Relaxed surfaces of SrV2O4 (Pmmn)

Miller indices refer to the conventional cell with roughly a = 11.7 Å, b = 6.0 Å, c = 5.2 Å. A slab's termination, or an adsorbate's site, needn't be the most stable one. Unless it was free, the lattice is the bulk crystal's, which may come from another functional.

A (100) slab with H added as an adsorbate (1 H, 32 O, 8 Sr and 16 V atoms, net moment 0.1 μB), relaxed in RPBE with the first 30 atoms held:
57
Lattice="6.0151 0 0 0 10.165 0 0 0 27.4054" pbc="T T F"
Sr 4.516 1.628 6.657
Sr 1.496 5.175 6.651
O 3.01 0.883 8.329
O 5.998 0.872 8.332
O 4.561 3.376 8.295
O 1.558 3.484 8.4
O 0.023 5.915 8.371
O 2.949 5.938 8.363
O 1.587 8.487 8.439
O 4.6 8.497 8.374
V 4.46 5.056 9.35
V 0.093 7.632 9.412
V 3.148 7.632 9.41
V 4.467 10.115 9.389
V 1.455 10.151 9.399
V 0.104 2.563 9.455
V 3.091 2.554 9.475
V 1.447 5.105 9.627
O 1.578 1.653 10.54
O 4.585 1.666 10.508
O 4.577 6.737 10.488
O 1.583 6.766 10.595
O 3.027 9.3 10.593
O 6.013 9.296 10.602
O 3.014 4.219 10.652
O 5.974 4.207 10.669
Sr 1.515 8.312 12.435
Sr 4.526 0.195 12.453
Sr 1.492 3.229 12.47
Sr 4.497 5.278 12.453
O 3.036 9.288 14.235
O 5.998 9.309 14.247
O 1.416 1.688 14.315
O 3.005 4.213 14.315
O 5.985 4.217 14.318
O 1.428 6.726 14.349
O 4.411 1.66 14.42
O 4.421 6.744 14.385
V 1.56 0.033 15.282
V 2.895 7.624 15.449
V 5.916 7.638 15.389
V 2.893 2.54 15.518
V 5.86 2.559 15.491
V 4.536 5.028 15.527
V 1.57 5.08 15.51
V 4.51 10.15 15.548
O 0.02 0.854 16.523
O 1.405 3.416 16.472
O 4.406 3.409 16.542
O 0.007 5.966 16.546
O 1.43 8.544 16.475
O 2.939 0.819 16.567
O 3.034 5.973 16.598
O 4.445 8.465 16.582
Sr 4.679 6.803 18.253
Sr 1.263 10.105 18.263
H 5.997 8.459 19.636

A (100) slab (32 O, 8 Sr and 16 V atoms, net moment 1.2 μB), relaxed in RPBE with the first 30 atoms held:
56
Lattice="6.0151 0 0 0 10.165 0 0 0 27.4054" pbc="T T F"
Sr 4.516 1.628 6.657
Sr 1.496 5.175 6.651
O 3.01 0.883 8.329
O 5.998 0.872 8.332
O 4.561 3.376 8.295
O 1.558 3.484 8.4
O 0.023 5.915 8.371
O 2.949 5.938 8.363
O 1.587 8.487 8.439
O 4.6 8.497 8.374
V 4.46 5.056 9.35
V 0.093 7.632 9.412
V 3.148 7.632 9.41
V 4.467 10.115 9.389
V 1.455 10.151 9.399
V 0.104 2.563 9.455
V 3.091 2.554 9.475
V 1.447 5.105 9.627
O 1.578 1.653 10.54
O 4.585 1.666 10.508
O 4.577 6.737 10.488
O 1.583 6.766 10.595
O 3.027 9.3 10.593
O 6.013 9.296 10.602
O 3.014 4.219 10.652
O 5.974 4.207 10.669
Sr 1.515 8.312 12.435
Sr 4.526 0.195 12.453
Sr 1.492 3.229 12.47
Sr 4.497 5.278 12.453
O 3.046 9.291 14.235
O 1.418 1.681 14.309
O 3.006 4.213 14.303
O 5.995 4.219 14.312
O 6.005 9.302 14.256
O 4.441 1.655 14.417
O 1.427 6.738 14.367
O 4.439 6.746 14.398
V 1.555 0.021 15.279
V 5.93 7.635 15.432
V 2.911 2.549 15.493
V 5.871 2.549 15.495
V 4.554 5.033 15.516
V 1.547 5.068 15.506
V 2.903 7.649 15.451
V 4.559 10.14 15.557
O 2.979 0.832 16.535
O 0.055 0.856 16.541
O 1.42 3.403 16.468
O 4.418 3.415 16.531
O 1.449 8.568 16.506
O 3.022 5.955 16.571
O 6.009 5.965 16.579
O 4.459 8.458 16.61
Sr 1.507 0.1 18.258
Sr 4.501 6.71 18.252
